Relaxed structures from a DFT study of these cases:
- interstitial Ru in Ru2Al3 (I4/mmm)
- Al vacancy in Ru2Al3 (I4/mmm)
- Ru vacancy in Ru2Al3 (I4/mmm)
- Ru on Al's site in Ru2Al3 (I4/mmm)
- Al on Ru's site in Ru2Al3 (I4/mmm)
- interstitial Al in Ru2Al3 (I4/mmm)

They can include metastable forms and reference structures, such as a clean host or a free molecule. Learned potentials proposed many of the starting structures, and made any amorphous part.

A periodic cell (Al146Ru99, net moment 2.1 μB), relaxed in r2SCAN:
245
Lattice="0 0 -14.2891 -10.7692 -10.7692 7.1445 -10.7692 10.7692 7.1445" pbc="T T T"
Ru -1.536 -1.536 -12.773
Ru -1.536 1.536 -12.773
Al -3.088 -3.088 -11.506
Al -3.083 0 -11.506
Al 0 0 -11.493
Al -3.088 3.088 -11.506
Al -4.619 -4.619 -9.911
Al -4.619 -1.541 -9.91
Al -1.547 -1.547 -9.913
Al -4.619 1.541 -9.91
Al -1.547 1.547 -9.913
Al -4.619 4.619 -9.911
Ru -6.154 -6.154 -8.653
Ru -6.156 -3.078 -8.655
Ru -3.081 -3.081 -8.653
Ru -6.156 0 -8.655
Ru -3.077 0 -8.658
Ru 0 0 -8.664
Ru -6.156 3.078 -8.655
Ru -3.081 3.081 -8.653
Ru -6.154 6.154 -8.653
Al -7.693 -7.693 -7.145
Al -7.697 -4.616 -7.145
Al -4.617 -4.617 -7.145
Al -7.694 -1.54 -7.145
Al -4.617 -1.538 -7.145
Al -1.538 -1.538 -7.145
Al -7.694 1.54 -7.145
Al -4.617 1.538 -7.145
Al -1.538 1.538 -7.145
Al -7.697 4.616 -7.145
Al -4.617 4.617 -7.145
Al -7.693 7.693 -7.145
Ru -9.233 -9.233 -5.629
Ru -12.309 -6.16 -5.628
Ru -9.229 -6.16 -5.628
Ru -6.154 -6.154 -5.636
Ru -12.307 -3.081 -5.632
Ru -9.231 -3.081 -5.632
Ru -6.156 -3.078 -5.634
Ru -3.081 -3.081 -5.636
Ru -12.307 0 -5.635
Ru -9.232 0 -5.635
Ru -6.156 0 -5.634
Ru -3.077 0 -5.631
Ru 0 0 -5.625
Ru -12.307 3.081 -5.632
Ru -9.231 3.081 -5.632
Ru -6.156 3.078 -5.634
Ru -3.081 3.081 -5.636
Ru -12.309 6.16 -5.628
Ru -9.229 6.16 -5.628
Ru -6.154 6.154 -5.636
Ru -9.233 9.233 -5.629
Al -10.769 -7.686 -4.361
Al -7.681 -7.681 -4.362
Al -13.847 -4.616 -4.373
Al -10.769 -4.616 -4.373
Al -7.692 -4.616 -4.373
Al -4.619 -4.619 -4.379
Al -13.845 -1.538 -4.374
Al -10.769 -1.538 -4.374
Al -7.693 -1.538 -4.374
Al -4.619 -1.541 -4.379
Al -1.547 -1.547 -4.377
Al -13.845 1.538 -4.374
Al -10.769 1.538 -4.374
Al -7.693 1.538 -4.374
Al -4.619 1.541 -4.379
Al -1.547 1.547 -4.377
Al -13.847 4.616 -4.373
Al -10.769 4.616 -4.373
Al -7.692 4.616 -4.373
Al -4.619 4.619 -4.379
Al -10.769 7.686 -4.361
Al -7.681 7.681 -4.362
Al -9.223 -9.223 -2.768
Al -12.31 -6.15 -2.766
Al -9.229 -6.15 -2.766
Al -6.15 -6.15 -2.766
Al -15.385 -3.077 -2.771
Al -12.307 -3.076 -2.771
Al -9.231 -3.076 -2.771
Al -6.153 -3.077 -2.771
Al -3.088 -3.088 -2.783
Al -15.385 0 -2.772
Al -12.307 0 -2.77
Al -9.231 0 -2.77
Al -6.153 0 -2.772
Al -3.083 0 -2.783
Al 0 0 -2.796
Al -15.385 3.077 -2.771
Al -12.307 3.076 -2.771
Al -9.231 3.076 -2.771
Al -6.153 3.077 -2.771
Al -3.088 3.088 -2.783
Al -6.15 6.15 -2.766
Al -12.31 6.15 -2.766
Al -9.229 6.15 -2.766
Al -9.223 9.222 -2.768
Ru -10.769 -7.692 -1.513
Ru -7.688 -7.688 -1.509
Ru -13.847 -4.613 -1.51
Ru -10.769 -4.614 -1.51
Ru -7.691 -4.613 -1.51
Ru -4.615 -4.615 -1.509
Ru -16.93 -1.54 -1.517
Ru -13.85 -1.538 -1.512
Ru -10.769 -1.537 -1.509
Ru -7.688 -1.538 -1.512
Ru -4.609 -1.54 -1.517
Ru -1.536 -1.536 -1.516
Ru -16.93 1.54 -1.517
Ru -13.85 1.538 -1.512
Ru -10.769 1.537 -1.509
Ru -7.688 1.538 -1.512
Ru -4.609 1.54 -1.517
Ru -1.536 1.536 -1.516
Ru -13.847 4.613 -1.51
Ru -10.769 4.614 -1.51
Ru -7.691 4.613 -1.51
Ru -4.615 4.615 -1.509
Ru -10.769 7.692 -1.513
Ru -7.688 7.688 -1.509
Al -9.231 -9.231 0
Al -12.307 -6.152 0
Al -9.231 -6.152 0
Al -6.152 -6.152 0
Al -15.385 -3.072 0
Al -12.309 -3.076 0
Al -9.229 -3.076 0
Al -6.153 -3.072 0
Al -3.076 -3.076 0
Al -18.46 0 0
Al -15.387 0 0
Al -12.311 0 0
Al -9.227 0 0
Al -6.151 0 0
Al -3.078 0 0
Ru 0 0 0
Al -15.385 3.072 0
Al -12.309 3.076 0
Al -9.229 3.076 0
Al -6.153 3.072 0
Al -3.076 3.076 0
Al -12.307 6.152 0
Al -9.231 6.152 0
Al -6.152 6.152 0
Al -9.231 9.231 0
Ru -10.769 -7.692 1.513
Ru -7.688 -7.688 1.509
Ru -13.847 -4.613 1.51
Ru -10.769 -4.614 1.51
Ru -7.691 -4.613 1.51
Ru -4.615 -4.615 1.509
Ru -16.93 -1.54 1.517
Ru -13.85 -1.538 1.512
Ru -10.769 -1.537 1.509
Ru -7.688 -1.538 1.512
Ru -4.609 -1.54 1.517
Ru -16.93 1.54 1.517
Ru -13.85 1.538 1.512
Ru -10.769 1.537 1.509
Ru -7.688 1.538 1.512
Ru -4.609 1.54 1.517
Ru -13.847 4.613 1.51
Ru -10.769 4.614 1.51
Ru -7.691 4.613 1.51
Ru -4.615 4.615 1.509
Ru -10.769 7.692 1.513
Ru -7.688 7.688 1.509
Al -9.223 -9.223 2.768
Al -12.31 -6.15 2.766
Al -9.229 -6.15 2.766
Al -6.15 -6.15 2.766
Al -15.385 -3.077 2.771
Al -12.307 -3.076 2.771
Al -9.231 -3.076 2.771
Al -6.153 -3.077 2.771
Al -18.455 0 2.783
Al -15.385 0 2.772
Al -12.307 0 2.77
Al -9.231 0 2.77
Al -6.153 0 2.772
Al -15.385 3.077 2.771
Al -12.307 3.076 2.771
Al -9.231 3.076 2.771
Al -6.153 3.077 2.771
Al -6.15 6.15 2.766
Al -12.31 6.15 2.766
Al -9.229 6.15 2.766
Al -9.223 9.222 2.768
Al -10.769 -7.686 4.361
Al -7.681 -7.681 4.362
Al -13.847 -4.616 4.373
Al -10.769 -4.616 4.373
Al -7.692 -4.616 4.373
Al -16.919 -1.541 4.379
Al -13.845 -1.538 4.374
Al -10.769 -1.538 4.374
Al -7.693 -1.538 4.374
Al -16.919 1.541 4.379
Al -13.845 1.538 4.374
Al -10.769 1.538 4.374
Al -7.693 1.538 4.374
Al -13.847 4.616 4.373
Al -10.769 4.616 4.373
Al -7.692 4.616 4.373
Al -10.769 7.686 4.361
Al -7.681 7.681 4.362
Ru -9.233 -9.233 5.629
Ru -12.309 -6.16 5.628
Ru -9.229 -6.16 5.628
Ru -15.382 -3.078 5.634
Ru -12.307 -3.081 5.632
Ru -9.231 -3.081 5.632
Ru -18.461 0 5.631
Ru -15.383 0 5.634
Ru -12.307 0 5.635
Ru -9.232 0 5.635
Ru -15.382 3.078 5.634
Ru -12.307 3.081 5.632
Ru -9.231 3.081 5.632
Ru -12.309 6.16 5.628
Ru -9.229 6.16 5.628
Ru -9.233 9.233 5.629
Al -10.769 -7.691 7.145
Al -13.842 -4.616 7.145
Al -10.769 -4.618 7.145
Al -16.921 -1.538 7.145
Al -13.845 -1.54 7.145
Al -10.769 -1.542 7.145
Al -16.921 1.538 7.145
Al -13.845 1.54 7.145
Al -10.769 1.542 7.145
Al -13.842 4.616 7.145
Al -10.769 4.618 7.145
Al -10.769 7.691 7.145
Ru -15.382 -3.078 8.655
Ru -18.461 0 8.658
Ru -15.383 0 8.655
Ru -15.382 3.078 8.655
Al -16.919 -1.541 9.91
Al -16.919 1.541 9.91
Al -18.455 0 11.506

A periodic cell (Al146Ru99, net moment 2 μB), relaxed in r2SCAN:
245
Lattice="0 0 -14.2891 -10.7692 -10.7692 7.1445 -10.7692 10.7692 7.1445" pbc="T T T"
Ru -1.547 -1.53 -12.777
Al -3.077 -3.077 -11.511
Al -3.083 0.006 -11.513
Al 0 0.001 -11.511
Al -3.081 3.082 -11.517
Al -4.621 -4.617 -9.918
Al -4.621 -1.536 -9.918
Al -1.544 -1.533 -9.93
Al -4.619 1.542 -9.917
Al -4.62 4.619 -9.914
Ru -6.157 -6.157 -8.657
Ru -6.157 -3.077 -8.655
Ru -3.082 -3.077 -8.667
Ru -6.157 0.003 -8.657
Ru -3.082 0.005 -8.659
Ru -6.156 3.079 -8.657
Ru -3.08 3.08 -8.657
Ru -6.168 6.155 -8.656
Al -1.548 -1.529 -7.175
Al -10.769 -10.757 -7.122
Al -10.769 -7.693 -7.143
Al -7.693 -7.693 -7.143
Al -7.692 -4.615 -7.144
Al -7.692 -1.538 -7.144
Al -4.615 -1.536 -7.149
Al -10.769 1.54 -7.143
Al -7.693 1.54 -7.143
Al -4.612 1.535 -7.144
Al -1.541 1.538 -7.149
Al -10.769 4.603 -7.122
Al -7.681 4.604 -7.131
Al -4.616 4.616 -7.143
Al -10.769 7.692 -7.094
Ru -12.309 -9.225 -5.627
Ru -9.23 -9.225 -5.627
Ru -12.309 -6.152 -5.633
Ru -9.229 -6.152 -5.633
Ru -6.15 -6.152 -5.633
Ru -12.31 -3.077 -5.631
Ru -9.229 -3.077 -5.631
Ru -6.149 -3.077 -5.63
Ru -3.075 -3.077 -5.649
Ru -12.309 -0.002 -5.633
Ru -9.229 -0.002 -5.633
Ru -6.15 -0.002 -5.633
Ru -3.069 -0.008 -5.626
Ru 0 -0.002 -5.649
Ru -12.309 3.071 -5.627
Ru -9.23 3.071 -5.627
Ru -6.15 3.073 -5.632
Ru -3.075 3.073 -5.633
Ru -12.316 6.146 -5.633
Ru -9.223 6.146 -5.633
Al -10.769 -7.685 -4.371
Al -7.689 -7.687 -4.372
Al -13.849 -4.615 -4.373
Al -10.769 -4.615 -4.373
Al -7.69 -4.615 -4.373
Al -13.849 -1.539 -4.373
Al -10.769 -1.539 -4.373
Al -7.69 -1.539 -4.373
Al -4.612 -1.539 -4.375
Al -13.85 1.533 -4.372
Al -10.769 1.531 -4.371
Al -7.689 1.533 -4.372
Al -4.612 1.535 -4.373
Al -1.538 1.535 -4.375
Al -13.852 4.61 -4.368
Al -10.769 4.615 -4.366
Al -7.687 4.61 -4.368
Al -4.61 4.612 -4.372
Al -10.769 7.692 -4.359
Al -7.692 7.692 -4.366
Al -12.31 -9.225 -2.773
Al -9.229 -9.225 -2.773
Al -12.309 -6.151 -2.769
Al -9.229 -6.151 -2.769
Al -6.149 -6.151 -2.769
Al -15.39 -3.077 -2.769
Al -12.309 -3.077 -2.77
Al -9.229 -3.077 -2.77
Al -6.148 -3.077 -2.769
Al -15.389 -0.003 -2.769
Al -12.309 -0.003 -2.769
Al -9.229 -0.003 -2.769
Al -6.149 -0.003 -2.769
Al -3.073 -0.004 -2.772
Al -15.388 3.073 -2.772
Al -12.31 3.072 -2.773
Al -9.229 3.072 -2.773
Al -6.15 3.073 -2.772
Al -3.074 3.072 -2.769
Al -12.314 6.148 -2.785
Al -9.225 6.148 -2.785
Ru -10.769 -10.764 -1.522
Ru -10.769 -7.689 -1.511
Ru -7.689 -7.689 -1.512
Ru -13.852 -4.614 -1.511
Ru -10.769 -4.614 -1.511
Ru -7.687 -4.614 -1.511
Ru -16.938 -1.54 -1.511
Ru -13.852 -1.54 -1.511
Ru -10.769 -1.54 -1.511
Ru -7.687 -1.54 -1.511
Ru -4.601 -1.54 -1.511
Ru -16.925 1.537 -1.513
Ru -13.849 1.535 -1.512
Ru -10.769 1.535 -1.511
Ru -7.689 1.535 -1.512
Ru -4.613 1.537 -1.513
Ru -1.537 1.524 -1.511
Ru -13.851 4.61 -1.515
Ru -10.769 4.61 -1.522
Ru -7.687 4.61 -1.515
Ru -4.612 4.612 -1.512
Ru -10.769 7.692 -1.546
Al -12.308 -6.154 0.001
Al -9.231 -6.154 0.001
Al -6.153 -6.153 0.001
Al -18.449 -3.077 0.022
Al -15.386 -3.077 0.002
Al -12.307 -3.077 0.001
Al -9.231 -3.077 0.001
Al -6.153 -3.077 0.002
Al -3.089 -3.077 0.022
Al -18.45 0.011 0.014
Al -15.386 -0.001 0.001
Al -12.308 0 0.001
Al -9.231 0 0.001
Al -6.153 -0.001 0.001
Al -3.088 0.011 0.014
Al -15.381 3.08 0.001
Al -12.31 3.078 -0.004
Al -9.228 3.078 -0.004
Al -6.157 3.08 0.001
Al -3.076 3.076 0.001
Al -12.317 6.145 -0.03
Al -9.221 6.145 -0.03
Al -15.384 6.151 -0.004
Al -6.155 6.151 -0.004
Ru -10.769 7.692 1.384
Ru -10.769 -7.697 1.515
Ru -7.694 -7.696 1.512
Ru -16.917 -4.616 1.517
Ru -13.844 -4.617 1.511
Ru -10.769 -4.617 1.514
Ru -7.694 -4.617 1.511
Ru -4.622 -4.616 1.517
Ru -19.992 -1.53 1.512
Ru -16.917 -1.537 1.517
Ru -13.844 -1.537 1.511
Ru -10.769 -1.537 1.514
Ru -7.694 -1.537 1.511
Ru -4.622 -1.537 1.517
Ru -16.919 1.542 1.512
Ru -13.844 1.542 1.512
Ru -10.769 1.543 1.515
Ru -7.694 1.542 1.512
Ru -4.619 1.542 1.512
Ru -13.838 4.624 1.519
Ru -10.769 4.617 1.496
Ru -7.701 4.624 1.519
Ru -4.619 4.617 1.512
Ru -7.694 7.692 1.496
Al -12.278 6.183 2.733
Al -9.26 6.183 2.733
Al -12.278 9.202 2.733
Al -9.26 9.202 2.733
Al -12.307 -6.156 2.772
Al -9.231 -6.156 2.772
Al -6.159 -6.158 2.772
Al -15.378 -3.077 2.773
Al -12.307 -3.077 2.771
Al -9.231 -3.077 2.771
Al -6.161 -3.077 2.773
Al -18.456 0.006 2.776
Al -15.379 0.004 2.772
Al -12.307 0.002 2.772
Al -9.231 0.002 2.772
Al -6.159 0.004 2.772
Al -15.381 3.08 2.771
Al -12.308 3.081 2.769
Al -9.231 3.081 2.769
Al -6.157 3.08 2.771
Al -15.381 6.154 2.769
Al -6.158 6.154 2.769
Ru -10.769 7.692 4.27
Al -10.769 -7.698 4.375
Al -7.695 -7.697 4.375
Al -16.918 -4.617 4.371
Al -13.843 -4.617 4.375
Al -10.769 -4.617 4.375
Al -7.695 -4.617 4.375
Al -19.994 -1.533 4.36
Al -16.918 -1.536 4.371
Al -13.843 -1.537 4.375
Al -10.769 -1.537 4.375
Al -7.695 -1.537 4.375
Al -16.919 1.542 4.372
Al -13.843 1.543 4.375
Al -10.769 1.544 4.375
Al -7.695 1.543 4.375
Al -13.842 4.619 4.372
Al -10.769 4.631 4.369
Al -7.696 4.619 4.372
Al -13.83 7.692 4.369
Al -7.708 7.692 4.369
Al -10.769 10.753 4.369
Ru -12.306 -6.16 5.633
Ru -9.232 -6.16 5.633
Ru -18.456 -3.077 5.622
Ru -15.381 -3.077 5.634
Ru -12.306 -3.077 5.634
Ru -9.232 -3.077 5.634
Ru -18.456 0.005 5.63
Ru -15.381 0.003 5.632
Ru -12.306 0.006 5.633
Ru -9.232 0.006 5.633
Ru -15.383 3.079 5.632
Ru -12.306 3.092 5.633
Ru -9.232 3.092 5.633
Ru -15.37 6.155 5.633
Ru -12.301 6.16 5.668
Ru -9.237 6.16 5.668
Ru -12.301 9.224 5.668
Ru -9.237 9.224 5.668
Al -13.847 -4.615 7.145
Al -10.769 -4.615 7.146
Al -19.991 -1.529 7.114
Al -16.924 -1.536 7.14
Al -13.847 -1.538 7.145
Al -10.769 -1.539 7.146
Al -19.997 1.538 7.14
Al -16.926 1.535 7.145
Al -13.845 1.54 7.146
Al -13.857 4.604 7.159
Ru -15.39 -3.077 8.659
Ru -18.47 -0.008 8.663
Ru -15.388 -0.002 8.656
Ru -15.388 3.073 8.657
Al -16.927 -1.539 9.914
Al -20 1.535 9.914
Al -16.926 1.535 9.916
Al -18.465 -0.004 11.517
Ru -20.001 1.524 12.778
